Relaxed structures from a DFT study of these cases:
- dichlorobis(cyclopentadienyl)hafnium adsorbed on a full inhibitor layer of butanethiol (bound by BuSH → C4H9S* + ½ H2; 6.1 per nm²) on bare Cu(111)
- the reaction [C4H9S]* + HfCp2Cl2 → Cl* + [C4H9S]Hf(C5H5)2Cl (HfCp2Cl2 = dichlorobis(cyclopentadienyl)hafnium) at a full inhibitor layer of butanethiol (bound by BuSH → C4H9S* + ½ H2; 6.1 per nm²) on bare Cu(111)
- dichlorobis(cyclopentadienyl)hafnium adsorbed on a full inhibitor layer of butanethiol (bound by BuSH → C4H9S* + ½ H2; 6.1 per nm²), less one molecule per cell, on bare Cu(111)
- the reaction HfCp2Cl2 → Hf(C5H5)2Cl* + Cl* (HfCp2Cl2 = dichlorobis(cyclopentadienyl)hafnium) at a full inhibitor layer of butanethiol (bound by BuSH → C4H9S* + ½ H2; 6.1 per nm²), less one molecule per cell, on bare Cu(111)
- the reaction [C4H9S]* + HfCp2Cl2 → Cl* + [C4H9S]Hf(C5H5)2Cl (HfCp2Cl2 = dichlorobis(cyclopentadienyl)hafnium) at a full inhibitor layer of butanethiol (bound by BuSH → C4H9S* + ½ H2; 6.1 per nm²), less one molecule per cell, on bare Cu(111)

They can include metastable forms and reference structures, such as a clean host or a free molecule. Learned potentials proposed many of the starting structures, and made any amorphous part.

A slab (C42Cl2Cu108H82HfS8), relaxed in r2SCAN+rVV10 with the first 54 atoms held:
243
Lattice="13.0813 0 0 -6.5407 11.3288 0 0 0 32.5" pbc="T T F"
Cu 2.907 0 6
Cu 7.267 0 6
Cu 11.628 0 6
Cu 0.727 1.259 6
Cu 5.087 1.259 6
Cu 9.448 1.259 6
Cu -1.454 2.518 6
Cu 2.907 2.518 6
Cu 7.267 2.518 6
Cu 0.727 3.776 6
Cu 5.087 3.776 6
Cu 9.448 3.776 6
Cu -1.454 5.035 6
Cu 2.907 5.035 6
Cu 7.267 5.035 6
Cu -3.634 6.294 6
Cu 0.727 6.294 6
Cu 5.087 6.294 6
Cu -1.454 7.553 6
Cu 2.907 7.553 6
Cu 7.267 7.553 6
Cu -3.634 8.811 6
Cu 0.727 8.811 6
Cu 5.087 8.811 6
Cu -5.814 10.07 6
Cu -1.453 10.07 6
Cu 2.907 10.07 6
Cu 1.454 0 8.056
Cu 5.814 0 8.056
Cu 10.174 0 8.056
Cu -0.727 1.259 8.056
Cu 3.634 1.259 8.056
Cu 7.994 1.259 8.056
Cu 1.454 2.518 8.056
Cu 5.814 2.518 8.056
Cu 10.174 2.518 8.056
Cu -0.727 3.776 8.056
Cu 3.634 3.776 8.056
Cu 7.994 3.776 8.056
Cu -2.907 5.035 8.056
Cu 1.454 5.035 8.056
Cu 5.814 5.035 8.056
Cu -0.727 6.294 8.056
Cu 3.634 6.294 8.056
Cu 7.994 6.294 8.056
Cu -2.907 7.553 8.056
Cu 1.454 7.553 8.056
Cu 5.814 7.553 8.056
Cu -5.087 8.811 8.056
Cu -0.727 8.811 8.056
Cu 3.634 8.811 8.056
Cu -2.907 10.07 8.056
Cu 1.454 10.07 8.056
Cu 5.814 10.07 8.056
Cu 2.151 1.21 10.097
Cu 6.523 1.226 10.146
Cu -0.019 2.537 10.129
Cu 4.377 2.508 10.08
Cu 8.716 2.502 10.084
Cu 6.528 3.745 10.099
Cu 2.146 3.766 10.055
Cu 10.893 3.772 10.079
Cu -0.041 5.014 10.149
Cu 4.366 5.022 10.085
Cu 8.699 5.027 10.053
Cu -2.18 6.275 10.085
Cu 2.172 6.297 10.084
Cu 6.528 6.304 10.104
Cu -0.02 7.518 10.104
Cu 4.366 7.526 10.102
Cu 8.727 7.536 10.094
Cu 2.171 8.806 10.127
Cu 6.538 8.812 10.135
Cu -4.345 10.055 10.116
Cu 0.011 10.061 10.114
Cu 4.364 10.081 10.099
Cu -2.176 11.297 10.128
Cu 2.186 11.323 10.114
Cu 6.537 11.308 10.101
Cu 10.904 1.282 10.177
Cu -2.17 8.769 10.171
Cu 2.883 2.505 11.974
Cu 2.926 5.013 12.035
Cu 0.703 1.295 12.14
Cu 7.252 2.551 12.133
Cu 9.386 3.774 12.076
Cu 7.259 5.014 12.074
Cu 0.785 6.256 12.098
Cu 9.421 6.251 12.097
Cu 2.919 7.461 12.141
Cu 0.717 8.746 12.147
Cu 5.109 8.789 12.136
Cu 2.911 10.112 12.134
Cu 5.085 1.269 12.197
Cu 9.469 1.294 12.173
Cu -1.452 2.802 12.232
Cu 0.808 3.799 12.194
Cu 5.096 3.771 12.196
Cu 5.124 6.275 12.193
Cu -1.447 7.274 12.221
Cu 7.283 7.475 12.155
Cu -3.603 8.775 12.16
Cu -5.792 10.121 12.162
Cu -1.447 10.085 12.171
Cu -3.624 11.317 12.192
Cu 0.732 11.272 12.199
Cu 5.092 11.28 12.166
S -2.202 4.951 13.314
S 12.279 1.274 13.883
S -0.773 8.689 13.898
S 3.561 8.751 13.869
S 7.982 8.803 13.915
S 8.052 1.186 13.967
S 3.7 1.275 14.088
Cu 3.363 3.517 14.119
S 4.962 5.101 14.174
Cl 1.319 4.555 14.414
H 6.909 3.891 14.989
C 10.248 4.89 15.041
H 5.449 7.814 15.042
H 0.916 0.155 15.136
H 9.489 5.674 15.123
H 9.747 3.924 15.161
H 7.06 5.652 15.163
H 2.98 11.045 15.192
C 0.331 1.057 15.334
H 1.002 1.919 15.326
C 6.385 4.8 15.301
H 0.884 7.595 15.261
H -3.179 8.195 15.253
C 4.713 8.578 15.303
H 1.072 9.353 15.289
C 9.109 0.705 15.415
H 9.939 1.415 15.438
H 5.657 1.648 15.445
C 0.347 8.541 15.372
C -3.987 8.915 15.395
H 5.23 9.538 15.391
H -3.551 9.918 15.374
H -1.36 11.274 15.431
C 4.808 0.968 15.536
H -1.15 5.993 15.738
H -1.007 4.276 16.005
C -1.716 5.109 16.044
H 3.501 7.22 16.434
H 11.954 0.111 16.603
C -0.442 0.966 16.635
H 7.896 7.636 16.629
C 3.939 8.219 16.554
H 7.493 0.007 16.657
C 8.316 0.729 16.707
H -1.067 1.859 16.747
C 5.881 4.713 16.732
H -1.204 7.826 16.673
C -0.433 8.602 16.671
C -4.776 8.653 16.663
H 3.097 8.909 16.673
H 7.44 9.324 16.702
H -0.966 9.557 16.742
C 4.026 1.187 16.817
H 7.846 1.713 16.823
H 3.567 2.185 16.793
H 5.22 3.843 16.829
H 3.19 0.48 16.857
H 5.258 5.588 16.948
H 9.767 3.387 17.403
H -3.091 5.987 17.449
C -2.251 5.281 17.464
H 7.596 3.716 17.556
H 7.704 5.459 17.595
C 7.012 4.622 17.747
H 5.674 7.601 17.675
H -5.409 11.297 17.713
C 0.487 0.845 17.84
H 0.996 7.462 17.807
C 4.814 8.268 17.802
H 3.079 10.766 17.84
C 9.19 0.442 17.926
H 10.04 1.13 17.927
H 1.15 1.715 17.87
H -3.066 8.161 17.874
C 0.467 8.418 17.89
C -3.934 8.823 17.925
H 1.237 9.197 17.89
H 5.235 9.276 17.906
H 5.71 1.766 18.023
H -3.53 9.842 17.958
H 5.336 0.06 18.104
C 4.878 1.055 18.073
C 10.397 3.961 18.086
H -1.467 5.729 18.082
H -1.802 3.358 18.315
H 9.832 4.102 19.011
H 3.597 6.903 18.964
Cl 0.929 4.425 19.053
C 4.052 7.893 19.064
C 8.431 0.574 19.24
C -0.264 0.734 19.16
C 6.515 4.622 19.185
H 7.969 7.514 19.193
H -1.064 7.681 19.235
C -4.723 8.537 19.195
C -0.3 8.463 19.205
H 5.627 11.183 19.18
C 4.069 1.293 19.342
H -0.892 1.613 19.32
H 3.589 2.276 19.318
H 3.243 8.603 19.262
H 7.503 9.213 19.289
H -0.809 9.422 19.34
H 1.045 11.21 19.282
H 3.275 0.548 19.449
H 8.033 1.586 19.359
H 5.843 3.778 19.369
H 5.961 5.538 19.407
H 7.339 4.552 19.899
H 4.71 7.878 19.937
H 0.425 0.666 20.006
H 9.077 0.366 20.096
H 0.365 8.306 20.059
H -4.102 8.655 20.086
H 4.701 1.243 20.233
H 3.7 4.79 20.226
H -1.879 5.772 20.303
H -1.781 3.153 20.766
C 3.298 4.854 21.224
C -1.538 5.308 21.216
Hf 0.885 4.744 21.428
C -1.487 3.926 21.459
H 2.992 7.055 21.511
H 3.219 2.714 21.868
C 2.891 6.048 21.886
C 3.022 3.753 22.08
C -0.989 5.988 22.34
H -0.946 7.057 22.478
C -0.908 3.714 22.738
H -0.772 2.76 23.223
C 2.406 5.677 23.165
C 2.48 4.273 23.282
C -0.645 4.993 23.3
H 2.011 6.354 23.907
H 2.152 3.689 24.129
H -0.231 5.176 24.279

A slab (C32Cu108H72S8), relaxed in r2SCAN+rVV10 with the first 54 atoms held:
220
Lattice="13.0813 0 0 -6.5407 11.3288 0 0 0 27.5" pbc="T T F"
Cu 2.907 0 6
Cu 7.267 0 6
Cu 11.628 0 6
Cu 0.727 1.259 6
Cu 5.087 1.259 6
Cu 9.448 1.259 6
Cu -1.454 2.518 6
Cu 2.907 2.518 6
Cu 7.267 2.518 6
Cu 0.727 3.776 6
Cu 5.087 3.776 6
Cu 9.448 3.776 6
Cu -1.454 5.035 6
Cu 2.907 5.035 6
Cu 7.267 5.035 6
Cu -3.634 6.294 6
Cu 0.727 6.294 6
Cu 5.087 6.294 6
Cu -1.454 7.553 6
Cu 2.907 7.553 6
Cu 7.267 7.553 6
Cu -3.634 8.811 6
Cu 0.727 8.811 6
Cu 5.087 8.811 6
Cu -5.814 10.07 6
Cu -1.453 10.07 6
Cu 2.907 10.07 6
Cu 1.454 0 8.055
Cu 5.814 0 8.055
Cu 10.174 0 8.055
Cu -0.727 1.259 8.055
Cu 3.634 1.259 8.055
Cu 7.994 1.259 8.055
Cu 1.454 2.518 8.055
Cu 5.814 2.518 8.055
Cu 10.174 2.518 8.055
Cu -0.727 3.776 8.055
Cu 3.634 3.776 8.055
Cu 7.994 3.776 8.055
Cu -2.907 5.035 8.055
Cu 1.454 5.035 8.055
Cu 5.814 5.035 8.055
Cu -0.727 6.294 8.055
Cu 3.634 6.294 8.055
Cu 7.994 6.294 8.055
Cu -2.907 7.553 8.055
Cu 1.454 7.553 8.055
Cu 5.814 7.553 8.055
Cu -5.087 8.811 8.055
Cu -0.727 8.811 8.055
Cu 3.634 8.811 8.055
Cu -2.907 10.07 8.055
Cu 1.454 10.07 8.055
Cu 5.814 10.07 8.055
Cu 2.163 3.772 10.049
Cu 2.152 1.216 10.108
Cu -0.025 2.524 10.097
Cu 4.356 2.491 10.069
Cu 8.721 2.507 10.092
Cu 6.542 3.747 10.072
Cu 10.896 3.771 10.084
Cu -0.045 5.023 10.111
Cu 4.355 5.035 10.08
Cu 8.711 5.029 10.055
Cu -2.184 6.278 10.085
Cu 2.185 6.292 10.095
Cu 6.513 6.304 10.12
Cu -0.016 7.521 10.098
Cu 4.362 7.525 10.118
Cu 8.722 7.533 10.101
Cu 2.171 8.801 10.138
Cu 6.538 8.811 10.141
Cu -4.343 10.056 10.115
Cu 0.013 10.062 10.115
Cu 4.366 10.08 10.101
Cu -2.174 11.299 10.133
Cu 2.187 11.323 10.111
Cu 6.54 11.308 10.105
Cu 6.522 1.232 10.153
Cu 10.904 1.279 10.18
Cu -2.17 8.769 10.174
Cu 2.85 2.531 12.013
Cu 0.696 1.312 12.149
Cu 7.262 2.564 12.147
Cu 0.792 3.805 12.1
Cu 5.123 3.768 12.051
Cu 9.406 3.783 12.1
Cu 2.91 4.978 12.118
Cu 7.271 5.013 12.058
Cu 0.794 6.229 12.084
Cu 9.427 6.249 12.114
Cu 0.701 8.739 12.149
Cu 5.101 8.778 12.141
Cu 2.906 10.117 12.132
Cu 2.913 0.009 12.19
Cu 5.078 1.29 12.217
Cu 9.469 1.3 12.172
Cu -1.434 2.792 12.232
Cu 5.109 6.23 12.247
Cu -1.429 7.251 12.216
Cu 2.904 7.438 12.169
Cu 7.271 7.462 12.169
Cu -3.604 8.777 12.16
Cu -5.793 10.129 12.159
Cu -1.449 10.1 12.171
Cu 0.73 11.277 12.192
Cu 5.092 11.283 12.169
S -2.095 4.953 13.282
S 12.283 1.27 13.907
S -0.833 8.711 13.891
S 3.548 8.788 13.869
S 7.973 8.819 13.908
S 8.049 1.19 13.969
Cu 3.835 3.414 14.048
S 3.763 1.223 14.169
S 4.769 5.348 14.374
H 6.929 4.29 14.741
H 0.987 0.203 15.125
C -2.473 4.909 15.082
H 6.928 6.019 15.117
H 5.461 7.949 15.071
C 6.37 5.084 15.247
H 0.985 7.849 15.217
H 3.008 11.099 15.207
C 0.369 1.079 15.337
H 1.018 1.958 15.331
H 10.073 3.976 15.276
H -3.154 5.742 15.283
H -3.226 8.191 15.283
C 0.316 8.703 15.347
C 4.69 8.68 15.316
H 0.919 9.612 15.271
C 9.132 0.76 15.414
H 9.956 1.476 15.406
C -4.016 8.935 15.4
H 5.166 9.662 15.394
H -3.55 9.924 15.367
H 5.765 1.443 15.489
H -0.613 5.869 15.485
H -1.379 11.112 15.482
C 4.869 0.83 15.597
H -0.582 4.14 15.767
C -1.196 5.039 15.9
H 3.502 7.298 16.433
H 12.064 0.041 16.611
C -0.395 0.942 16.641
H 7.751 7.748 16.605
H -1.131 7.764 16.615
C 3.924 8.301 16.566
C -0.461 8.626 16.647
H 7.543 0.077 16.698
C 8.368 0.799 16.723
H 11.993 1.782 16.738
C 6.143 4.766 16.713
C -4.825 8.719 16.663
H 3.076 8.981 16.696
H -1.109 9.503 16.747
H 7.457 9.467 16.721
H 7.903 1.784 16.844
H 5.616 3.807 16.798
C 4.132 1.103 16.893
H 3.734 2.126 16.867
H 3.259 0.445 16.96
H 8.085 3.928 17.082
H 5.476 5.518 17.15
C -1.465 5.294 17.384
H 7.995 5.648 17.374
C 7.444 4.709 17.505
H -2.185 6.115 17.473
H 1.242 0.071 17.73
H 10.198 3.67 17.696
H 5.653 7.659 17.675
H 1.081 7.63 17.771
H -3.177 8.015 17.85
C 4.806 8.339 17.809
H 3.191 10.855 17.803
C 9.273 0.515 17.919
C 0.526 0.888 17.858
H 10.102 1.229 17.916
H 1.125 1.805 17.902
H -0.542 5.647 17.855
C 0.448 8.52 17.868
C -3.966 8.77 17.922
H 5.243 9.339 17.909
H 1.135 9.373 17.88
H -3.448 9.735 17.972
C 5.005 0.935 18.13
H 5.85 1.628 18.071
H -1.096 11.26 18.137
H -1.227 3.303 18.182
C -1.983 4.088 18.153
C 7.207 4.458 18.988
H 3.628 6.974 19.011
H 6.644 3.534 19.144
C 4.052 7.979 19.081
C -0.225 0.693 19.171
H -2.227 4.352 19.185
H -0.987 7.601 19.215
H 7.824 7.569 19.185
C -4.772 8.549 19.195
C -0.323 8.469 19.181
H 5.723 11.104 19.153
C 8.545 0.594 19.255
H 3.225 8.673 19.258
H 7.525 9.303 19.299
H -0.945 9.359 19.31
H 1.176 11.211 19.302
C 4.232 1.169 19.421
H 12.168 1.517 19.368
H 8.13 1.592 19.413
H 3.805 2.175 19.441
H 6.623 5.271 19.429
H 3.405 0.459 19.517
H 8.145 4.378 19.54
H 0.465 0.629 20.015
H 4.705 8.007 19.956
H 0.352 8.406 20.037
H 9.219 0.377 20.087
H -4.138 8.599 20.083
H 4.872 1.059 20.298

A slab (C42Cl2Cu108H82HfS8, net moment 1 μB), relaxed in r2SCAN+rVV10 with the first 54 atoms held:
243
Lattice="13.0813 0 0 -6.5407 11.3288 0 0 0 32.5" pbc="T T F"
Cu 2.907 0 6
Cu 7.267 0 6
Cu 11.628 0 6
Cu 0.727 1.259 6
Cu 5.087 1.259 6
Cu 9.448 1.259 6
Cu -1.454 2.518 6
Cu 2.907 2.518 6
Cu 7.267 2.518 6
Cu 0.727 3.776 6
Cu 5.087 3.776 6
Cu 9.448 3.776 6
Cu -1.454 5.035 6
Cu 2.907 5.035 6
Cu 7.267 5.035 6
Cu -3.634 6.294 6
Cu 0.727 6.294 6
Cu 5.087 6.294 6
Cu -1.454 7.553 6
Cu 2.907 7.553 6
Cu 7.267 7.553 6
Cu -3.634 8.811 6
Cu 0.727 8.811 6
Cu 5.087 8.811 6
Cu -5.814 10.07 6
Cu -1.453 10.07 6
Cu 2.907 10.07 6
Cu 1.454 0 8.056
Cu 5.814 0 8.056
Cu 10.174 0 8.056
Cu -0.727 1.259 8.056
Cu 3.634 1.259 8.056
Cu 7.994 1.259 8.056
Cu 1.454 2.518 8.056
Cu 5.814 2.518 8.056
Cu 10.174 2.518 8.056
Cu -0.727 3.776 8.056
Cu 3.634 3.776 8.056
Cu 7.994 3.776 8.056
Cu -2.907 5.035 8.056
Cu 1.454 5.035 8.056
Cu 5.814 5.035 8.056
Cu -0.727 6.294 8.056
Cu 3.634 6.294 8.056
Cu 7.994 6.294 8.056
Cu -2.907 7.553 8.056
Cu 1.454 7.553 8.056
Cu 5.814 7.553 8.056
Cu -5.087 8.811 8.056
Cu -0.727 8.811 8.056
Cu 3.634 8.811 8.056
Cu -2.907 10.07 8.056
Cu 1.454 10.07 8.056
Cu 5.814 10.07 8.056
Cu 2.151 1.21 10.097
Cu 6.523 1.226 10.146
Cu -0.019 2.538 10.129
Cu 4.377 2.509 10.08
Cu 8.716 2.502 10.084
Cu 6.528 3.745 10.099
Cu 2.145 3.767 10.055
Cu 10.893 3.772 10.079
Cu -0.041 5.014 10.149
Cu 4.366 5.022 10.085
Cu 8.699 5.027 10.052
Cu -2.18 6.275 10.085
Cu 2.173 6.298 10.083
Cu 6.528 6.305 10.104
Cu -0.02 7.518 10.104
Cu 4.366 7.527 10.102
Cu 8.727 7.536 10.094
Cu 2.17 8.807 10.129
Cu 6.538 8.812 10.135
Cu -4.345 10.055 10.116
Cu 0.011 10.062 10.114
Cu 4.364 10.081 10.1
Cu -2.176 11.298 10.127
Cu 2.187 11.323 10.113
Cu 6.537 11.308 10.101
Cu 10.905 1.282 10.176
Cu -2.17 8.769 10.171
Cu 2.883 2.506 11.973
Cu 2.926 5.014 12.034
Cu 0.704 1.295 12.14
Cu 7.252 2.552 12.133
Cu 9.387 3.773 12.076
Cu 7.259 5.014 12.074
Cu 0.786 6.257 12.096
Cu 9.422 6.25 12.096
Cu 2.918 7.462 12.143
Cu 0.714 8.747 12.149
Cu 5.11 8.79 12.137
Cu 2.91 10.111 12.135
Cu 5.086 1.27 12.195
Cu 9.469 1.294 12.172
Cu -1.452 2.8 12.231
Cu 0.809 3.8 12.197
Cu 5.096 3.772 12.197
Cu 5.124 6.275 12.194
Cu -1.446 7.275 12.22
Cu 7.283 7.475 12.155
Cu -3.602 8.775 12.16
Cu -5.792 10.121 12.163
Cu -1.447 10.088 12.169
Cu -3.624 11.318 12.191
Cu 0.732 11.273 12.198
Cu 5.092 11.281 12.165
S -2.204 4.951 13.316
S 12.28 1.273 13.883
S -0.784 8.691 13.9
S 3.565 8.752 13.872
S 7.985 8.804 13.916
S 8.056 1.185 13.969
S 3.704 1.275 14.087
Cu 3.359 3.518 14.119
S 4.957 5.103 14.175
Cl 1.314 4.547 14.424
H 6.903 3.888 14.988
C 10.241 4.891 15.042
H 5.451 7.817 15.048
H 0.917 0.153 15.135
H 9.482 5.676 15.121
H 9.739 3.926 15.162
H 7.059 5.649 15.16
H 2.988 11.046 15.191
C 0.336 1.058 15.331
H 1.01 1.918 15.318
C 6.382 4.799 15.299
H 0.876 7.595 15.258
H -3.18 8.201 15.262
C 4.714 8.579 15.308
H 1.065 9.353 15.287
C 9.116 0.705 15.414
H 9.944 1.417 15.437
H 5.664 1.649 15.439
C 0.34 8.541 15.37
C -3.991 8.919 15.4
H 5.23 9.54 15.397
H -3.556 9.923 15.379
H -1.352 11.274 15.425
C 4.815 0.968 15.531
H -1.159 5.996 15.74
H -1.015 4.28 16.008
C -1.725 5.112 16.046
H 3.501 7.22 16.435
H 11.96 0.12 16.608
C -0.434 0.975 16.634
H 7.89 7.64 16.632
C 3.938 8.219 16.558
H 7.502 0.004 16.658
C 8.324 0.728 16.707
H -1.057 1.869 16.743
C 5.88 4.715 16.731
H -1.208 7.824 16.675
C -0.439 8.602 16.672
C -4.782 8.658 16.666
H 3.095 8.908 16.675
H 7.432 9.328 16.702
H -0.974 9.556 16.742
C 4.035 1.185 16.813
H 7.852 1.711 16.823
H 3.575 2.182 16.787
H 5.215 3.848 16.83
H 3.201 0.477 16.855
H 5.262 5.593 16.948
H 9.766 3.384 17.406
H -3.105 5.984 17.449
C -2.262 5.283 17.465
H 7.591 3.711 17.554
H 7.706 5.454 17.592
C 7.012 4.619 17.745
H 5.671 7.602 17.681
H -5.398 11.309 17.71
C 0.497 0.856 17.838
H 0.996 7.468 17.806
C 4.81 8.268 17.807
H 3.088 10.768 17.843
C 9.199 0.445 17.926
H 10.049 1.132 17.925
H 1.158 1.728 17.866
H -3.075 8.169 17.882
C 0.463 8.421 17.89
C -3.945 8.83 17.93
H 1.23 9.204 17.888
H 5.229 9.276 17.913
H 5.718 1.77 18.018
H -3.541 9.849 17.964
H 5.349 0.064 18.102
C 4.888 1.057 18.069
C 10.394 3.961 18.089
H -1.481 5.736 18.083
H -1.803 3.362 18.317
H 9.827 4.099 19.014
H 3.595 6.898 18.967
Cl 0.932 4.47 19.055
C 4.047 7.889 19.068
C 8.441 0.58 19.24
C -0.252 0.745 19.159
C 6.516 4.62 19.184
H 7.96 7.519 19.197
H -1.055 7.673 19.244
C -4.738 8.544 19.198
C -0.303 8.465 19.205
H 5.638 11.194 19.178
C 4.078 1.296 19.337
H -0.881 1.624 19.319
H 3.595 2.278 19.309
H 3.236 8.597 19.265
H 7.485 9.215 19.286
H -0.824 9.418 19.334
H 1.057 11.215 19.287
H 3.285 0.55 19.444
H 8.04 1.592 19.354
H 5.844 3.777 19.368
H 5.964 5.538 19.405
H 7.341 4.549 19.897
H 4.704 7.877 19.942
H 0.438 0.675 20.004
H 9.089 0.378 20.096
H 0.366 8.325 20.059
H -4.122 8.668 20.092
H 4.708 1.25 20.229
H 3.722 4.738 20.243
H -1.898 5.711 20.301
H -1.776 3.095 20.802
C 3.313 4.802 21.238
C -1.558 5.262 21.221
Hf 0.875 4.717 21.433
C -1.491 3.882 21.484
H 3.016 7 21.516
H 3.206 2.665 21.873
C 2.916 5.996 21.898
C 3.022 3.706 22.089
C -1.031 5.959 22.341
H -0.982 7.03 22.456
C -0.924 3.7 22.771
C 2.412 5.632 23.171
H -0.767 2.754 23.267
C 2.472 4.226 23.287
C -0.675 4.987 23.314
H 2.024 6.314 23.912
H 2.133 3.643 24.13
H -0.266 5.191 24.291
